Relaxed structures: F-43m AlP(100) on R-3m RbLaO2(10-14)

4 cells of AlP(100) on 2 of RbLaO2(10-14), with [01-1] along [1-210]; the film is strained by +0.8% and −3.6% in the plane and +1.4% along its normal. The learned potential PET-MAD placed the film on the substrate, for up to three pairs of terminations. DFT then relaxed up to 6 Å on each side of the interface, with the rest of the substrate held and the rest of the film rigid, and the same atoms of each slab alone.

The interface (28 Al, 14 La, 28 O, 28 P and 14 Rb atoms), relaxed in r2SCAN+rVV10:
112
Lattice="7.4447 0 0 0 7.7844 0 0 0 50.4" pbc="T T F"
Rb 0.004 4.903 7.265
Rb 3.726 4.903 7.265
O 1.86 7.276 7.467
O 5.582 7.276 7.467
La 3.721 0.943 7.583
La 7.443 0.943 7.583
O 1.861 2.611 7.765
O 5.583 2.611 7.765
O 0.003 1.218 9.907
O 3.725 1.218 9.907
La 1.858 2.841 10.134
La 5.581 2.841 10.134
Rb 1.865 6.656 10.201
Rb 5.587 6.656 10.201
O 0 4.396 10.412
O 3.722 4.396 10.412
O 1.861 2.97 12.625
O 5.583 2.97 12.625
Rb 0 0.664 12.863
Rb 3.722 0.664 12.863
La 0 4.557 12.863
La 3.722 4.557 12.863
O 1.861 6.144 13.101
O 5.583 6.144 13.101
O 0 4.75 15.312
O 3.722 4.75 15.312
Rb 1.861 2.445 15.55
Rb 5.583 2.445 15.55
La 1.861 6.337 15.55
La 5.583 6.337 15.55
O 0 0.139 15.788
O 3.722 0.139 15.788
O 1.861 6.53 18
O 5.583 6.53 18
La 0 0.332 18.238
La 3.722 0.332 18.238
Rb 0 4.224 18.238
Rb 3.722 4.224 18.238
O 1.861 1.919 18.476
O 5.583 1.919 18.476
O 0.038 0.52 20.684
O 3.692 0.516 20.681
Rb 1.858 5.942 20.808
La 1.865 2.091 20.894
La 5.589 2.128 20.93
Rb 5.571 6.018 20.984
O 3.697 3.631 21.199
O 0.051 3.664 21.188
O 5.627 2.483 23.188
O 1.919 5.17 23.293
La 0.045 3.959 23.646
Rb 7.242 0.118 23.718
La 3.744 3.853 23.674
Rb 3.506 7.62 23.684
O 1.845 2.191 23.88
O 5.575 5.521 23.974
Al 1.855 2.015 25.663
Al 5.586 5.765 25.735
P 3.973 1.971 26.433
P 7.203 2.043 26.468
P 3.473 5.816 26.497
P 0.269 5.884 26.463
Al 3.729 0.014 27.84
Al 0.007 0.057 27.84
Al 3.742 3.891 27.882
Al 0.036 3.957 27.883
P 1.869 0.05 29.272
P 5.592 0.029 29.271
P 1.887 3.916 29.311
P 5.609 3.931 29.298
Al 1.877 1.974 30.65
Al 5.602 1.975 30.636
Al 1.879 5.883 30.635
Al 5.599 5.877 30.642
P 0.017 1.981 32.068
P 3.74 1.981 32.068
P 0.017 5.873 32.068
P 3.74 5.873 32.068
Al 0.018 0.035 33.419
Al 3.74 0.035 33.419
Al 0.018 3.927 33.419
Al 3.74 3.927 33.419
P 1.879 0.034 34.838
P 5.601 0.034 34.838
P 1.879 3.927 34.838
P 5.601 3.927 34.838
Al 1.879 1.981 36.189
Al 5.601 1.981 36.189
Al 1.879 5.873 36.189
Al 5.601 5.873 36.189
P 0.017 1.981 37.608
P 3.74 1.981 37.608
P 0.017 5.873 37.608
P 3.74 5.873 37.608
Al 3.74 0.034 38.941
Al 0.018 3.926 38.941
Al 0.018 0.034 38.969
Al 3.741 3.926 38.969
P 1.896 0.031 40.375
P 5.584 0.032 40.375
P 1.861 3.924 40.375
P 5.619 3.923 40.375
Al 5.606 1.979 41.75
Al 1.883 5.871 41.75
Al 1.882 1.978 41.75
Al 5.604 5.87 41.75
Al 3.745 0.037 43.139
Al 0.022 3.93 43.139
P 0.022 1.745 43.21
P 3.745 2.223 43.21
P 3.744 5.637 43.21
P 0.022 6.115 43.21

The strained slab of F-43m AlP(100) alone (28 Al and 28 P atoms), relaxed in r2SCAN+rVV10:
56
Lattice="7.4447 0 0 0 7.7844 0 0 0 30.24" pbc="T T F"
Al 1.887 1.967 6.597
Al 5.609 5.859 6.596
P 4.072 1.967 6.741
P 7.146 1.967 6.741
P 0.35 5.859 6.74
P 3.424 5.859 6.74
Al 0.026 0.021 8.162
Al 3.748 0.021 8.162
Al 0.026 3.914 8.162
Al 3.748 3.914 8.162
P 1.887 0.033 9.605
P 5.609 0.01 9.605
P 1.887 3.902 9.605
P 5.609 3.926 9.605
Al 1.887 1.968 10.965
Al 5.609 1.968 10.952
Al 1.887 5.86 10.952
Al 5.609 5.86 10.965
P 0.026 1.969 12.386
P 3.748 1.969 12.386
P 0.026 5.861 12.386
P 3.748 5.861 12.386
Al 0.026 0.023 13.737
Al 3.748 0.023 13.737
Al 0.026 3.915 13.737
Al 3.748 3.915 13.737
P 1.887 0.023 15.156
P 5.609 0.023 15.156
P 1.887 3.915 15.156
P 5.609 3.915 15.156
Al 1.887 1.969 16.507
Al 5.609 1.969 16.507
Al 1.887 5.861 16.507
Al 5.609 5.861 16.507
P 0.026 1.969 17.927
P 3.748 1.969 17.927
P 0.026 5.861 17.927
P 3.748 5.861 17.927
Al 0.027 0.022 19.287
Al 3.748 0.022 19.26
Al 0.026 3.914 19.26
Al 3.749 3.914 19.287
P 1.905 0.019 20.693
P 5.592 0.02 20.694
P 1.87 3.913 20.694
P 5.627 3.911 20.693
Al 1.89 1.966 22.069
Al 5.614 1.967 22.068
Al 1.892 5.859 22.068
Al 5.612 5.858 22.069
Al 3.753 0.026 23.458
P 0.03 1.733 23.529
P 3.753 2.211 23.529
Al 0.03 3.918 23.458
P 3.752 5.625 23.529
P 0.031 6.103 23.529

The interface (28 Al, 14 La, 28 O, 28 P and 14 Rb atoms), relaxed in r2SCAN+rVV10:
112
Lattice="7.4447 0 0 0 7.7844 0 0 0 51.84" pbc="T T F"
Rb 0.004 4.903 6.747
Rb 3.726 4.903 6.747
O 1.86 7.276 6.949
O 5.582 7.276 6.949
La 3.721 0.943 7.065
La 7.443 0.943 7.065
O 1.861 2.611 7.247
O 5.583 2.611 7.247
O 0.003 1.218 9.389
O 3.725 1.218 9.389
La 1.858 2.841 9.616
La 5.581 2.841 9.616
Rb 1.865 6.656 9.683
Rb 5.587 6.656 9.683
O 0 4.396 9.894
O 3.722 4.396 9.894
O 1.861 2.97 12.107
O 5.583 2.97 12.107
Rb 0 0.664 12.345
Rb 3.722 0.664 12.345
La 0 4.557 12.345
La 3.722 4.557 12.345
O 1.861 6.144 12.582
O 5.583 6.144 12.582
O 0 4.75 14.794
O 3.722 4.75 14.794
Rb 1.861 2.445 15.032
Rb 5.583 2.445 15.032
La 1.861 6.337 15.032
La 5.583 6.337 15.032
O 0 0.139 15.27
O 3.722 0.139 15.27
O 1.861 6.53 17.482
O 5.583 6.53 17.482
La 0 0.332 17.72
La 3.722 0.332 17.72
Rb 0 4.224 17.72
Rb 3.722 4.224 17.72
O 1.861 1.919 17.958
O 5.583 1.919 17.958
O 3.722 0.543 20.172
O 7.441 0.547 20.165
La 1.858 2.127 20.369
Rb 1.85 6.023 20.443
La 5.579 2.121 20.453
Rb 5.596 6.063 20.521
O 7.411 3.74 20.779
O 3.744 3.757 20.763
O 1.863 2.3 22.666
O 5.564 2.39 22.81
La 3.626 3.832 23.145
O 1.824 5.3 23.113
La 0.071 3.78 23.153
Rb 3.699 0.078 23.325
Rb 0.139 0.001 23.45
O 5.681 5.599 23.664
P 5.269 5.68 25.274
P 2.036 2.136 25.435
Al 5.84 3.608 26.63
Al 5.782 0.519 26.654
Al 2.103 0.684 27.146
Al 2.165 3.607 27.122
P 0.146 0.106 28.204
P 4.043 0.116 28.242
P 0.18 4.043 28.208
P 4.114 4.038 28.255
Al 0.253 2.081 29.58
Al 4.01 2.081 29.617
Al 0.235 5.967 29.588
Al 3.993 5.969 29.613
P 2.123 2.075 31.016
P 5.863 2.077 31.04
P 2.11 5.968 31.011
P 5.845 5.974 31.041
Al 2.125 0.131 32.382
Al 5.847 0.131 32.382
Al 2.125 4.023 32.382
Al 5.847 4.023 32.382
P 0.263 0.131 33.802
P 3.986 0.131 33.802
P 0.263 4.023 33.802
P 3.986 4.023 33.802
Al 0.264 2.077 35.153
Al 3.986 2.077 35.153
Al 0.264 5.969 35.153
Al 3.986 5.969 35.153
P 2.124 2.077 36.572
P 5.847 2.077 36.572
P 2.124 5.969 36.572
P 5.847 5.969 36.572
Al 2.125 0.131 37.923
Al 5.847 0.131 37.923
Al 2.125 4.023 37.923
Al 5.847 4.023 37.923
P 0.263 0.13 39.324
P 3.986 4.022 39.324
P 3.986 0.13 39.35
P 0.263 4.022 39.35
Al 0.263 2.05 40.681
Al 3.984 2.102 40.678
Al 3.985 5.942 40.681
Al 0.261 5.994 40.678
P 2.124 2.077 42.112
P 5.844 2.078 42.108
P 2.121 5.971 42.108
P 5.846 5.969 42.112
Al 2.566 0.128 43.386
Al 5.399 0.133 43.382
Al 1.676 4.025 43.382
Al 6.288 4.02 43.386
P 3.985 0.115 45.096
P 0.262 4.007 45.096

The strained slab of F-43m AlP(100) alone (28 Al and 28 P atoms), relaxed in r2SCAN+rVV10:
56
Lattice="7.4447 0 0 0 7.7844 0 0 0 33.6" pbc="T T F"
P 2.054 2.16 6.852
P 5.776 6.052 6.852
Al 2.083 0.716 8.522
Al 2.084 3.604 8.523
Al 5.805 4.609 8.522
Al 5.806 7.496 8.522
P 0.223 0.209 9.866
P 3.945 0.216 9.865
P 0.222 4.108 9.865
P 3.946 4.101 9.866
Al 0.2 2.159 11.233
Al 3.97 2.158 11.239
Al 0.247 6.05 11.239
Al 3.922 6.051 11.233
P 2.084 2.156 12.647
P 5.806 6.048 12.647
P 5.809 2.156 12.673
P 2.086 6.048 12.673
Al 2.088 0.209 14.012
Al 5.81 0.209 14.012
Al 2.088 4.102 14.012
Al 5.81 4.102 14.012
P 0.226 0.209 15.431
P 3.949 0.209 15.431
P 0.226 4.102 15.431
P 3.949 4.102 15.431
Al 0.227 2.156 16.782
Al 3.949 2.156 16.782
Al 0.227 6.048 16.782
Al 3.949 6.048 16.782
P 2.088 2.155 18.202
P 5.81 2.155 18.202
P 2.088 6.048 18.202
P 5.81 6.048 18.202
Al 2.088 0.209 19.553
Al 5.81 0.209 19.553
Al 2.088 4.102 19.553
Al 5.81 4.102 19.553
P 0.226 0.208 20.953
P 3.949 0.208 20.98
P 0.227 4.1 20.98
P 3.949 4.101 20.953
Al 0.226 2.129 22.311
Al 3.947 2.18 22.308
Al 3.948 6.021 22.311
Al 0.225 6.072 22.308
P 2.087 2.156 23.742
P 5.807 2.157 23.738
P 2.084 6.049 23.738
P 5.809 6.048 23.742
Al 2.529 0.206 25.016
Al 5.362 0.212 25.012
Al 1.639 4.104 25.012
Al 6.251 4.099 25.016
P 3.948 0.194 26.726
P 0.226 4.086 26.726
